Relaxed structures from a DFT study of Si on Fe's site at the 1/2⟨111⟩ screw dislocation in Fe (Im-3m)

They can include metastable forms and reference structures, such as a clean host or a free molecule. Learned potentials proposed many of the starting structures, and made any amorphous part.

The defect in the dipole's cell (Fe404Si, net moment 920.8 μB), relaxed in RPBE with the first 222 atoms held:
405
Lattice="17.6012 -18.291 1.1845 17.6012 18.291 -1.1845 0 0 7.4357" pbc="T T T"
Fe 18.175 15.226 -0.95
Fe 24.058 9.144 -0.445
Fe 20.51 7.128 -0.298
Fe 20.509 11.158 -0.287
Fe 20.508 3.084 -0.184
Fe 16.999 5.085 -0.235
Fe 16.999 13.2 -0.214
Fe 17.034 1.014 -0.053
Fe 30.013 3.109 -0.129
Fe 20.507 15.203 -0.15
Fe 17.035 17.276 -0.006
Fe 13.578 -1.058 0.101
Fe 26.432 1.082 0.217
Fe 26.433 5.116 0.225
Fe 4.082 -1.06 0.307
Fe 10.033 -3.1 0.448
Fe 32.308 -0.995 0.351
Fe 22.871 7.132 0.449
Fe 10.02 -7.131 0.517
Fe 19.336 9.142 0.537
Fe 22.871 11.155 0.459
Fe 28.854 1.088 0.607
Fe 22.853 3.106 0.568
Fe 19.336 5.101 0.588
Fe 19.335 13.184 0.61
Fe 15.845 3.043 0.66
Fe 15.845 15.245 0.694
Fe 6.449 -5.12 0.797
Fe 19.359 1.037 0.76
Fe 15.905 -1.037 0.896
Fe 28.815 5.121 0.858
Fe 15.929 -13.184 1.045
Fe 6.41 -1.088 1.049
Fe 15.928 -5.101 1.067
Fe 12.411 -3.106 1.088
Fe 25.244 7.131 1.139
Fe 12.393 -11.155 1.196
Fe 12.393 -7.132 1.207
Fe 25.231 3.1 1.208
Fe 31.182 1.061 1.349
Fe 21.691 9.143 1.312
Fe 8.831 -9.145 1.42
Fe 8.831 -5.116 1.43
Fe 8.832 -1.082 1.44
Fe 21.683 5.117 1.364
Fe 18.164 7.119 1.379
Fe 18.164 11.166 1.39
Fe 21.682 13.169 1.386
Fe 18.175 3.062 1.495
Fe 18.175 15.226 1.529
Fe 14.706 0.994 1.598
Fe 21.685 1.059 1.555
Fe 18.23 -17.275 1.661
Fe 18.229 -1.014 1.708
Fe 27.635 3.101 1.712
Fe 14.757 -15.203 1.806
Fe 5.251 -3.109 1.784
Fe 14.756 -3.084 1.84
Fe 11.251 -1.086 1.834
Fe 27.621 7.132 1.801
Fe 14.755 -11.157 1.942
Fe 14.754 -7.127 1.953
Fe 1.757 -1.038 1.991
Fe 24.058 9.144 2.033
Fe 11.206 -9.144 2.1
Fe 11.213 -5.118 2.063
Fe 33.507 1.039 2.143
Fe 24.051 5.118 2.071
Fe 16.999 5.085 2.244
Fe 20.51 7.128 2.181
Fe 20.509 11.158 2.192
Fe 7.643 -7.132 2.333
Fe 24.014 1.086 2.3
Fe 20.508 3.084 2.294
Fe 30.013 3.109 2.349
Fe 16.999 13.2 2.265
Fe 20.507 15.203 2.328
Fe 7.629 -3.101 2.423
Fe 17.034 1.014 2.425
Fe 17.035 17.276 2.473
Fe 17.089 -15.225 2.606
Fe 17.088 -3.061 2.639
Fe 13.578 -1.058 2.58
Fe 13.582 -13.169 2.748
Fe 26.433 1.082 2.696
Fe 26.433 5.116 2.704
Fe 13.573 -9.143 2.822
Fe 13.581 -5.117 2.77
Fe 4.082 -1.06 2.785
Fe 32.308 -0.995 2.83
Fe 10.033 -3.1 2.927
Fe 22.871 7.132 2.927
Fe 22.871 11.155 2.938
Fe 10.02 -7.131 2.995
Fe 22.853 3.106 3.046
Fe 19.336 9.142 3.016
Fe 28.854 1.088 3.085
Fe 15.845 3.043 3.138
Fe 19.336 5.101 3.067
Fe 19.335 13.184 3.089
Fe 19.359 1.037 3.239
Fe 15.845 15.245 3.172
Fe 6.449 -5.12 3.276
Fe 28.815 5.121 3.337
Fe 15.905 -1.037 3.375
Fe 15.929 -13.184 3.524
Fe 15.928 -5.101 3.546
Fe 6.41 -1.088 3.527
Fe 12.411 -3.106 3.567
Fe 25.244 7.131 3.617
Fe 12.393 -11.155 3.675
Fe 12.393 -7.132 3.685
Fe 25.231 3.1 3.686
Fe 31.182 1.061 3.827
Fe 21.683 5.117 3.843
Fe 21.691 9.143 3.791
Fe 8.831 -9.145 3.899
Fe 8.831 -5.116 3.909
Fe 8.831 -1.082 3.919
Fe 18.164 7.119 3.858
Fe 18.164 11.166 3.868
Fe 21.682 13.169 3.865
Fe 21.686 1.059 4.034
Fe 18.175 3.062 3.973
Fe 18.175 15.226 4.007
Fe 18.23 -17.275 4.14
Fe 14.706 0.994 4.076
Fe 18.229 -1.014 4.188
Fe 27.635 3.101 4.191
Fe 14.757 -15.203 4.284
Fe 5.251 -3.109 4.263
Fe 14.755 -3.084 4.319
Fe 11.251 -1.086 4.313
Fe 27.621 7.132 4.279
Fe 14.755 -11.157 4.421
Fe 14.754 -7.127 4.431
Fe 11.213 -5.118 4.542
Fe 1.757 -1.038 4.47
Fe 24.051 5.118 4.549
Fe 24.058 9.144 4.512
Fe 11.206 -9.144 4.579
Fe 33.507 1.039 4.621
Fe 16.999 5.085 4.722
Fe 20.51 7.128 4.66
Fe 20.509 11.158 4.67
Fe 16.999 13.2 4.744
Fe 7.643 -7.132 4.812
Fe 24.013 1.085 4.779
Fe 20.508 3.084 4.773
Fe 30.013 3.11 4.828
Fe 20.507 15.203 4.807
Fe 7.629 -3.101 4.901
Fe 17.034 1.014 4.904
Fe 17.035 17.276 4.952
Fe 17.089 -15.225 5.084
Fe 17.088 -3.061 5.119
Fe 13.578 -1.058 5.058
Fe 13.582 -13.169 5.227
Fe 13.581 -5.117 5.249
Fe 26.432 1.082 5.174
Fe 26.433 5.116 5.183
Fe 13.573 -9.143 5.3
Fe 4.082 -1.06 5.263
Fe 32.308 -0.995 5.308
Fe 10.033 -3.1 5.405
Fe 22.871 7.132 5.406
Fe 22.871 11.155 5.416
Fe 10.02 -7.131 5.474
Fe 22.853 3.106 5.525
Fe 19.336 5.101 5.546
Fe 19.336 9.142 5.494
Fe 28.854 1.088 5.564
Fe 15.845 3.043 5.617
Fe 19.335 13.184 5.568
Fe 19.359 1.037 5.717
Fe 15.845 15.244 5.651
Fe 6.449 -5.12 5.755
Fe 28.815 5.121 5.815
Fe 15.905 -1.037 5.853
Fe 15.929 -13.184 6.002
Fe 15.928 -5.101 6.024
Fe 12.411 -3.106 6.045
Fe 6.41 -1.088 6.005
Fe 25.244 7.131 6.096
Fe 12.393 -11.155 6.153
Fe 12.393 -7.132 6.164
Fe 25.231 3.1 6.165
Fe 31.182 1.061 6.306
Fe 21.683 5.117 6.322
Fe 18.164 7.119 6.337
Fe 21.691 9.143 6.27
Fe 18.164 11.166 6.347
Fe 21.682 13.169 6.343
Fe 8.831 -9.145 6.377
Fe 8.831 -5.116 6.387
Fe 8.831 -1.082 6.398
Fe 21.685 1.059 6.513
Fe 18.175 3.062 6.452
Fe 18.23 -17.275 6.618
Fe 14.706 0.994 6.555
Fe 5.251 -3.109 6.742
Fe 18.229 -1.014 6.666
Fe 27.635 3.101 6.669
Fe 14.757 -15.203 6.763
Fe 14.755 -3.084 6.796
Fe 11.251 -1.086 6.792
Fe 27.621 7.132 6.758
Fe 14.755 -11.157 6.899
Fe 14.754 -7.127 6.91
Fe 1.757 -1.038 6.949
Fe 11.213 -5.118 7.021
Fe 24.051 5.118 7.028
Fe 11.206 -9.144 7.057
Fe 33.507 1.039 7.1
Fe 7.643 -7.132 7.291
Fe 24.013 1.086 7.258
Fe 7.629 -3.101 7.38
Fe 17.089 -15.225 7.562
Fe 17.088 -3.061 7.596
Fe 13.582 -13.169 7.704
Fe 13.581 -5.117 7.726
Fe 13.573 -9.143 7.778
Fe 10.004 9.145 -0.529
Fe 13.498 7.113 -0.366
Fe 13.498 11.173 -0.357
Fe 16.995 9.142 -0.29
Fe 5.328 5.086 0
Fe 8.832 3.093 0.226
Fe 8.822 7.142 0.221
Fe 24.089 -3.045 0.357
Fe 12.335 9.143 0.401
Fe 24.098 -7.112 0.475
Fe 12.336 5.082 0.455
Fe 15.829 7.112 0.529
Fe 15.829 11.172 0.539
Fe 7.635 0.998 0.644
Fe 27.605 -5.106 0.682
Fe 4.148 3.035 0.659
Fe 12.372 0.981 0.753
Fe 22.892 -0.98 0.903
Fe 19.419 -3.042 0.996
Fe 31.116 -3.038 0.998
Fe 27.63 -0.998 1.011
Fe 7.661 5.106 0.975
Fe 19.438 -11.172 1.117
Fe 15.929 -9.142 1.118
Fe 19.438 -7.112 1.126
Fe 22.963 -9.143 1.238
Fe 22.93 -5.081 1.201
Fe 11.164 7.122 1.179
Fe 11.164 11.166 1.186
Fe 2.955 0.994 1.305
Fe 11.175 3.047 1.299
Fe 14.664 9.142 1.316
Fe 26.423 -7.141 1.411
Fe 26.433 -3.092 1.428
Fe 14.667 5.076 1.375
Fe 14.668 13.21 1.395
Fe 6.486 3.05 1.626
Fe 29.938 -5.086 1.656
Fe 18.266 -13.199 1.869
Fe 18.272 -9.142 1.946
Fe 18.265 -5.085 1.89
Fe 21.75 -3.031 1.874
Fe 25.239 -0.995 1.867
Fe 9.999 9.145 1.947
Fe 21.769 -11.17 2.013
Fe 21.769 -7.115 2.021
Fe 29.976 -0.981 1.984
Fe 10.003 5.107 1.959
Fe 13.5 7.113 2.113
Fe 13.5 11.173 2.122
Fe 25.267 -9.145 2.2
Fe 25.262 -5.103 2.173
Fe 5.289 0.981 2.15
Fe 16.995 9.142 2.189
Fe 10.026 0.996 2.267
Fe 13.513 3.035 2.261
Fe 28.778 -3.05 2.508
Fe 20.558 -0.993 2.537
Fe 5.328 5.087 2.48
Fe 20.598 -13.21 2.74
Fe 17.101 -11.165 2.744
Fe 8.833 3.093 2.705
Fe 8.83 7.128 2.71
Fe 20.61 -9.142 2.817
Fe 17.101 -7.119 2.754
Fe 20.599 -5.075 2.76
Fe 24.089 -3.045 2.835
Fe 24.096 -11.167 2.948
Fe 12.335 5.081 2.933
Fe 12.327 9.144 2.882
Fe 24.096 -7.12 2.954
Fe 15.829 7.112 3.008
Fe 15.829 11.172 3.018
Fe 7.635 0.998 3.123
Fe 4.149 3.037 3.137
Fe 27.604 -5.108 3.157
Fe 12.372 0.981 3.232
Fe 19.419 -15.244 3.44
Fe 22.892 -0.98 3.381
Fe 19.419 -3.042 3.474
Fe 31.116 -3.038 3.477
Fe 27.63 -0.998 3.49
Fe 7.655 5.106 3.453
Fe 19.436 -11.171 3.595
Fe 15.929 -9.142 3.597
Fe 19.436 -7.112 3.605
Fe 22.932 -9.143 3.73
Fe 22.93 -5.081 3.681
Fe 11.166 7.126 3.659
Fe 11.166 11.162 3.666
Fe 2.956 0.995 3.783
Fe 11.177 3.045 3.776
Fe 14.661 9.142 3.794
Fe 26.431 -7.127 3.901
Fe 26.434 -3.093 3.907
Fe 14.667 5.076 3.854
Fe 14.668 13.209 3.874
Fe 29.937 -5.085 4.134
Fe 6.487 3.049 4.104
Fe 18.266 -13.199 4.348
Fe 25.239 -0.996 4.345
Fe 18.27 -9.142 4.423
Fe 18.266 -5.085 4.369
Fe 21.751 -3.033 4.352
Fe 10.004 5.106 4.44
Fe 9.968 9.145 4.44
Fe 21.77 -11.174 4.493
Fe 21.77 -7.111 4.501
Fe 29.976 -0.981 4.462
Fe 5.289 0.981 4.629
Fe 13.497 7.113 4.592
Fe 13.498 11.173 4.6
Fe 25.261 -9.144 4.658
Fe 25.256 -5.103 4.65
Fe 10.026 0.995 4.746
Fe 13.514 3.034 4.74
Fe 16.995 9.142 4.667
Fe 28.779 -3.048 4.985
Fe 20.558 -0.993 5.015
Fe 5.328 5.085 4.955
Fe 20.597 -13.209 5.219
Fe 17.101 -11.165 5.223
Fe 17.101 -7.118 5.233
Fe 20.598 -5.075 5.238
Fe 8.833 3.093 5.183
Fe 8.828 7.119 5.189
Fe 20.603 -9.142 5.299
Fe 24.089 -3.045 5.314
Fe 24.104 -11.154 5.436
Fe 24.104 -7.133 5.443
Fe 12.335 5.081 5.412
Fe 12.328 9.143 5.357
Fe 15.828 7.112 5.486
Fe 15.829 11.172 5.496
Fe 27.605 -5.108 5.638
Fe 7.635 0.998 5.601
Fe 4.149 3.036 5.615
Fe 12.372 0.981 5.71
Fe 19.419 -15.244 5.919
Fe 22.892 -0.98 5.86
Fe 7.658 5.102 5.932
Fe 19.419 -3.043 5.953
Fe 31.116 -3.038 5.955
Fe 27.63 -0.997 5.969
Fe 19.438 -11.171 6.074
Fe 15.929 -9.142 6.075
Fe 19.438 -7.112 6.084
Fe 11.166 7.122 6.137
Fe 11.167 11.166 6.144
Fe 22.928 -9.143 6.207
Fe 22.929 -5.08 6.156
Fe 2.956 0.995 6.262
Fe 11.176 3.046 6.256
Fe 14.667 5.076 6.332
Fe 14.663 9.142 6.272
Fe 26.429 -7.119 6.38
Fe 26.433 -3.093 6.385
Fe 14.668 13.209 6.352
Fe 29.937 -5.085 6.613
Fe 6.486 3.049 6.583
Fe 18.266 -13.199 6.826
Fe 18.266 -5.085 6.848
Fe 21.751 -3.032 6.831
Fe 25.239 -0.995 6.824
Fe 18.271 -9.141 6.903
Fe 29.976 -0.981 6.941
Fe 10.004 5.105 6.92
Fe 21.769 -11.173 6.971
Fe 21.769 -7.111 6.979
Si 25.265 -9.144 7.148
Fe 25.259 -5.1 7.129
Fe 5.289 0.981 7.107
Fe 10.026 0.996 7.224
Fe 13.513 3.035 7.219
Fe 28.778 -3.05 7.465
Fe 20.558 -0.993 7.494
Fe 20.598 -13.21 7.697
Fe 17.102 -11.165 7.701
Fe 17.102 -7.119 7.712
Fe 20.598 -5.075 7.717
Fe 20.609 -9.142 7.779
Fe 24.098 -11.174 7.904
Fe 19.419 -15.244 8.397

The defect in the dipole's cell (Fe404Si, net moment 921 μB), relaxed in RPBE with the first 222 atoms held:
405
Lattice="17.6012 -18.291 1.1845 17.6012 18.291 -1.1845 0 0 7.4357" pbc="T T T"
Fe 18.175 15.226 -0.95
Fe 13.5 7.113 -0.365
Fe 24.058 9.144 -0.445
Fe 13.5 11.173 -0.357
Fe 20.51 7.128 -0.298
Fe 16.994 9.142 -0.29
Fe 20.509 11.158 -0.287
Fe 20.508 3.084 -0.184
Fe 16.999 5.085 -0.235
Fe 16.999 13.2 -0.214
Fe 17.034 1.014 -0.053
Fe 20.507 15.203 -0.15
Fe 17.035 17.276 -0.006
Fe 26.432 1.082 0.217
Fe 8.832 3.096 0.226
Fe 26.433 5.116 0.225
Fe 4.082 -1.06 0.307
Fe 10.033 -3.1 0.448
Fe 32.308 -0.995 0.351
Fe 22.871 7.132 0.449
Fe 12.335 9.144 0.402
Fe 12.337 5.082 0.456
Fe 15.829 7.112 0.529
Fe 19.336 9.142 0.537
Fe 15.829 11.173 0.539
Fe 22.871 11.155 0.459
Fe 7.635 1 0.646
Fe 28.854 1.088 0.607
Fe 22.853 3.106 0.568
Fe 19.336 5.101 0.588
Fe 19.335 13.184 0.61
Fe 27.606 -5.108 0.683
Fe 15.845 3.043 0.66
Fe 15.845 15.245 0.694
Fe 6.449 -5.12 0.797
Fe 12.371 0.982 0.752
Fe 19.359 1.037 0.76
Fe 31.115 -3.038 0.999
Fe 6.41 -1.088 1.049
Fe 27.629 -0.999 1.012
Fe 25.244 7.131 1.139
Fe 25.231 3.1 1.208
Fe 11.17 7.123 1.181
Fe 11.17 11.165 1.188
Fe 11.175 3.049 1.299
Fe 14.663 9.142 1.315
Fe 21.691 9.143 1.312
Fe 8.831 -5.116 1.43
Fe 26.432 -3.096 1.431
Fe 8.832 -1.082 1.44
Fe 14.667 5.076 1.375
Fe 21.683 5.117 1.364
Fe 18.164 7.119 1.379
Fe 18.164 11.166 1.39
Fe 14.668 13.21 1.395
Fe 21.682 13.169 1.386
Fe 18.175 3.062 1.495
Fe 18.175 15.226 1.529
Fe 14.706 0.994 1.598
Fe 21.685 1.059 1.555
Fe 29.938 -5.086 1.658
Fe 27.635 3.101 1.712
Fe 5.251 -3.109 1.784
Fe 11.251 -1.086 1.834
Fe 25.239 -0.997 1.869
Fe 1.757 -1.038 1.991
Fe 29.975 -0.982 1.985
Fe 10.005 5.107 1.962
Fe 24.058 9.144 2.033
Fe 24.051 5.118 2.071
Fe 13.5 7.113 2.113
Fe 13.5 11.173 2.122
Fe 16.999 5.085 2.244
Fe 20.51 7.128 2.181
Fe 16.994 9.142 2.188
Fe 20.509 11.158 2.192
Fe 7.643 -7.132 2.333
Fe 10.025 0.998 2.265
Fe 24.014 1.086 2.3
Fe 13.513 3.035 2.261
Fe 20.508 3.084 2.294
Fe 16.999 13.2 2.265
Fe 20.507 15.203 2.328
Fe 7.629 -3.101 2.423
Fe 17.034 1.014 2.425
Fe 28.777 -3.052 2.51
Fe 17.035 17.276 2.473
Fe 26.433 1.082 2.696
Fe 8.832 3.096 2.705
Fe 26.433 5.116 2.704
Fe 4.082 -1.06 2.785
Fe 32.308 -0.995 2.83
Fe 10.033 -3.1 2.927
Fe 12.337 5.082 2.934
Fe 22.871 7.132 2.927
Fe 12.335 9.143 2.881
Fe 22.871 11.155 2.938
Fe 22.853 3.106 3.046
Fe 15.829 7.112 3.008
Fe 19.336 9.142 3.016
Fe 15.829 11.173 3.018
Fe 7.635 1 3.124
Fe 28.854 1.088 3.085
Fe 15.845 3.043 3.138
Fe 19.336 5.101 3.067
Fe 19.335 13.184 3.089
Fe 27.606 -5.108 3.161
Fe 12.371 0.982 3.231
Fe 19.359 1.037 3.239
Fe 15.845 15.245 3.172
Fe 6.449 -5.12 3.276
Fe 31.115 -3.038 3.477
Fe 6.41 -1.088 3.527
Fe 27.629 -1 3.49
Fe 25.244 7.131 3.617
Fe 25.231 3.1 3.686
Fe 11.17 7.123 3.659
Fe 11.17 11.165 3.667
Fe 11.175 3.049 3.777
Fe 21.683 5.117 3.843
Fe 14.663 9.142 3.793
Fe 21.691 9.143 3.791
Fe 8.831 -5.116 3.909
Fe 26.432 -3.096 3.909
Fe 8.831 -1.082 3.919
Fe 14.667 5.076 3.853
Fe 18.164 7.119 3.858
Fe 18.164 11.166 3.868
Fe 14.668 13.21 3.874
Fe 21.682 13.169 3.865
Fe 21.686 1.059 4.034
Fe 18.175 3.062 3.973
Fe 18.175 15.226 4.007
Fe 29.938 -5.086 4.137
Fe 14.706 0.994 4.076
Fe 27.635 3.101 4.191
Fe 5.251 -3.109 4.263
Fe 11.251 -1.086 4.313
Fe 25.239 -0.998 4.348
Fe 10.005 5.107 4.44
Fe 1.757 -1.038 4.47
Fe 29.975 -0.982 4.463
Fe 24.051 5.118 4.549
Fe 24.058 9.144 4.512
Fe 13.5 7.113 4.592
Fe 13.5 11.173 4.6
Fe 10.025 0.998 4.744
Fe 13.513 3.035 4.74
Fe 16.999 5.085 4.722
Fe 20.51 7.128 4.66
Fe 16.994 9.142 4.667
Fe 20.509 11.158 4.67
Fe 16.999 13.2 4.744
Fe 7.643 -7.132 4.812
Fe 24.013 1.085 4.779
Fe 20.508 3.084 4.773
Fe 20.507 15.203 4.807
Fe 7.629 -3.101 4.901
Fe 17.034 1.014 4.904
Fe 28.777 -3.052 4.988
Fe 17.035 17.276 4.952
Fe 26.432 1.082 5.174
Fe 8.832 3.096 5.183
Fe 26.433 5.116 5.183
Fe 4.082 -1.06 5.263
Fe 32.308 -0.995 5.308
Fe 10.033 -3.1 5.405
Fe 12.337 5.082 5.413
Fe 22.871 7.132 5.406
Fe 12.335 9.144 5.36
Fe 22.871 11.155 5.416
Fe 22.853 3.106 5.525
Fe 19.336 5.101 5.546
Fe 15.829 7.112 5.486
Fe 19.336 9.142 5.494
Fe 15.829 11.173 5.496
Fe 27.606 -5.108 5.639
Fe 7.635 1 5.603
Fe 28.854 1.088 5.564
Fe 15.845 3.043 5.617
Fe 19.335 13.184 5.568
Fe 12.371 0.982 5.71
Fe 19.359 1.037 5.717
Fe 15.845 15.244 5.651
Fe 6.449 -5.12 5.755
Fe 31.115 -3.038 5.956
Fe 6.41 -1.088 6.005
Fe 27.629 -1 5.968
Fe 11.17 7.123 6.138
Fe 25.244 7.131 6.096
Fe 11.17 11.165 6.146
Fe 25.231 3.1 6.165
Fe 11.175 3.049 6.256
Fe 14.667 5.076 6.332
Fe 21.683 5.117 6.322
Fe 18.164 7.119 6.337
Fe 14.663 9.142 6.272
Fe 21.691 9.143 6.27
Fe 18.164 11.166 6.347
Fe 21.682 13.169 6.343
Fe 8.831 -5.116 6.387
Fe 26.432 -3.095 6.388
Fe 8.831 -1.082 6.398
Fe 14.668 13.21 6.353
Fe 21.685 1.059 6.513
Fe 18.175 3.062 6.452
Fe 29.938 -5.086 6.615
Fe 14.706 0.994 6.555
Fe 5.251 -3.109 6.742
Fe 27.635 3.101 6.669
Fe 11.251 -1.086 6.792
Fe 25.239 -0.997 6.826
Fe 1.757 -1.038 6.949
Fe 29.975 -0.982 6.942
Fe 10.005 5.107 6.919
Fe 24.051 5.118 7.028
Fe 10.025 0.998 7.223
Fe 13.513 3.035 7.219
Fe 7.643 -7.132 7.291
Fe 24.013 1.086 7.258
Fe 7.629 -3.101 7.38
Fe 28.777 -3.052 7.467
Fe 10.002 9.145 -0.532
Fe 30.013 3.109 -0.129
Fe 5.326 5.086 -0.001
Fe 13.578 -1.058 0.101
Fe 8.832 7.13 0.233
Fe 24.09 -3.047 0.357
Fe 10.019 -7.131 0.517
Fe 24.094 -7.122 0.476
Fe 4.15 3.036 0.657
Fe 15.905 -1.037 0.896
Fe 22.893 -0.981 0.903
Fe 28.815 5.12 0.858
Fe 15.93 -13.183 1.043
Fe 19.42 -3.042 0.996
Fe 7.658 5.109 0.975
Fe 19.437 -11.181 1.117
Fe 15.926 -9.143 1.115
Fe 19.438 -7.103 1.127
Fe 15.93 -5.102 1.065
Fe 12.411 -3.106 1.088
Fe 12.394 -11.155 1.195
Fe 12.393 -7.132 1.206
Fe 22.928 -5.081 1.201
Fe 22.926 -9.143 1.252
Fe 2.956 0.995 1.304
Fe 31.182 1.06 1.349
Fe 8.831 -9.145 1.42
Fe 26.433 -7.13 1.425
Fe 6.487 3.052 1.626
Fe 18.23 -17.276 1.661
Fe 18.23 -1.013 1.709
Fe 14.757 -15.204 1.806
Fe 14.755 -3.083 1.84
Fe 27.621 7.132 1.801
Fe 18.265 -13.201 1.87
Fe 14.757 -11.157 1.941
Si 18.279 -9.141 1.943
Fe 18.266 -5.084 1.892
Fe 21.753 -3.032 1.873
Fe 10.001 9.145 1.946
Fe 21.764 -11.173 2.013
Fe 14.757 -7.128 1.952
Fe 21.765 -7.111 2.022
Fe 11.205 -9.144 2.1
Fe 11.213 -5.118 2.063
Fe 33.507 1.038 2.143
Fe 25.265 -9.144 2.191
Fe 25.259 -5.106 2.174
Fe 5.29 0.982 2.15
Fe 30.013 3.109 2.349
Fe 20.559 -0.993 2.537
Fe 5.326 5.087 2.477
Fe 17.088 -15.226 2.606
Fe 17.088 -3.061 2.64
Fe 13.578 -1.058 2.58
Fe 13.583 -13.17 2.748
Fe 20.596 -13.208 2.742
Fe 17.099 -11.17 2.744
Fe 8.832 7.13 2.712
Fe 13.577 -9.143 2.822
Fe 20.609 -9.142 2.822
Fe 17.099 -7.114 2.755
Fe 13.582 -5.117 2.77
Fe 20.596 -5.077 2.762
Fe 24.09 -3.048 2.836
Fe 24.095 -11.164 2.947
Fe 10.02 -7.131 2.996
Fe 24.095 -7.123 2.955
Fe 4.149 3.038 3.136
Fe 28.815 5.12 3.337
Fe 19.419 -15.245 3.44
Fe 15.905 -1.036 3.375
Fe 22.894 -0.981 3.382
Fe 15.93 -13.183 3.524
Fe 15.93 -5.102 3.546
Fe 19.419 -3.042 3.474
Fe 7.658 5.109 3.453
Fe 19.425 -11.154 3.582
Fe 15.952 -9.142 3.582
Fe 19.426 -7.129 3.592
Fe 12.41 -3.106 3.567
Fe 12.394 -11.155 3.674
Fe 22.931 -9.143 3.733
Fe 12.393 -7.132 3.684
Fe 22.928 -5.081 3.679
Fe 2.956 0.995 3.783
Fe 31.182 1.06 3.828
Fe 8.831 -9.145 3.899
Fe 26.434 -7.129 3.903
Fe 18.23 -17.276 4.139
Fe 6.487 3.052 4.104
Fe 18.23 -1.013 4.187
Fe 14.756 -15.205 4.286
Fe 18.267 -13.199 4.348
Fe 14.754 -3.082 4.32
Fe 27.621 7.132 4.279
Fe 14.756 -11.155 4.419
Fe 18.273 -9.142 4.433
Fe 14.756 -7.131 4.43
Fe 18.268 -5.086 4.37
Fe 21.752 -3.034 4.351
Fe 10.002 9.145 4.425
Fe 21.761 -11.173 4.491
Fe 21.762 -7.111 4.5
Fe 11.213 -5.118 4.542
Fe 11.206 -9.144 4.579
Fe 5.29 0.982 4.628
Fe 33.507 1.038 4.621
Fe 25.265 -9.144 4.67
Fe 25.26 -5.106 4.652
Fe 30.013 3.109 4.828
Fe 20.559 -0.993 5.015
Fe 5.326 5.085 4.955
Fe 17.088 -15.226 5.085
Fe 17.088 -3.061 5.119
Fe 13.578 -1.058 5.059
Fe 13.582 -13.17 5.226
Fe 20.594 -13.207 5.216
Fe 17.101 -11.166 5.223
Fe 17.102 -7.118 5.234
Fe 13.581 -5.116 5.248
Fe 20.595 -5.078 5.236
Fe 8.832 7.13 5.19
Fe 13.578 -9.143 5.297
Fe 20.602 -9.142 5.3
Fe 24.09 -3.048 5.314
Fe 24.096 -11.164 5.426
Fe 24.096 -7.123 5.434
Fe 10.02 -7.131 5.474
Fe 4.15 3.036 5.613
Fe 28.815 5.12 5.815
Fe 19.42 -15.246 5.919
Fe 15.905 -1.036 5.853
Fe 22.893 -0.981 5.86
Fe 7.659 5.109 5.932
Fe 15.931 -13.182 6.004
Fe 15.93 -5.104 6.026
Fe 12.41 -3.106 6.046
Fe 19.42 -3.041 5.952
Fe 19.436 -11.173 6.073
Fe 15.93 -9.142 6.074
Fe 19.436 -7.111 6.083
Fe 12.392 -11.155 6.152
Fe 22.924 -9.143 6.214
Fe 12.392 -7.133 6.163
Fe 22.928 -5.08 6.157
Fe 2.956 0.994 6.261
Fe 31.182 1.06 6.306
Fe 8.831 -9.145 6.377
Fe 26.433 -7.13 6.382
Fe 18.23 -17.276 6.618
Fe 6.488 3.052 6.583
Fe 18.23 -1.013 6.666
Fe 14.757 -15.203 6.763
Fe 18.263 -13.198 6.828
Fe 18.263 -5.086 6.849
Fe 14.755 -3.084 6.797
Fe 21.753 -3.032 6.829
Fe 27.621 7.132 6.758
Fe 14.758 -11.159 6.898
Fe 18.27 -9.142 6.892
Fe 14.758 -7.127 6.909
Fe 21.763 -11.171 6.971
Fe 21.763 -7.114 6.979
Fe 11.213 -5.118 7.021
Fe 11.204 -9.144 7.056
Fe 25.263 -9.144 7.148
Fe 25.26 -5.106 7.131
Fe 5.29 0.982 7.107
Fe 33.507 1.038 7.1
Fe 20.559 -0.993 7.494
Fe 17.089 -15.226 7.563
Fe 17.089 -3.061 7.597
Fe 13.582 -13.169 7.705
Fe 20.597 -13.211 7.696
Fe 17.111 -11.149 7.713
Fe 17.112 -7.136 7.724
Fe 13.581 -5.118 7.727
Fe 20.598 -5.075 7.716
Fe 13.575 -9.143 7.778
Fe 20.576 -9.142 7.792
Fe 24.094 -11.165 7.904
Fe 19.42 -15.245 8.397
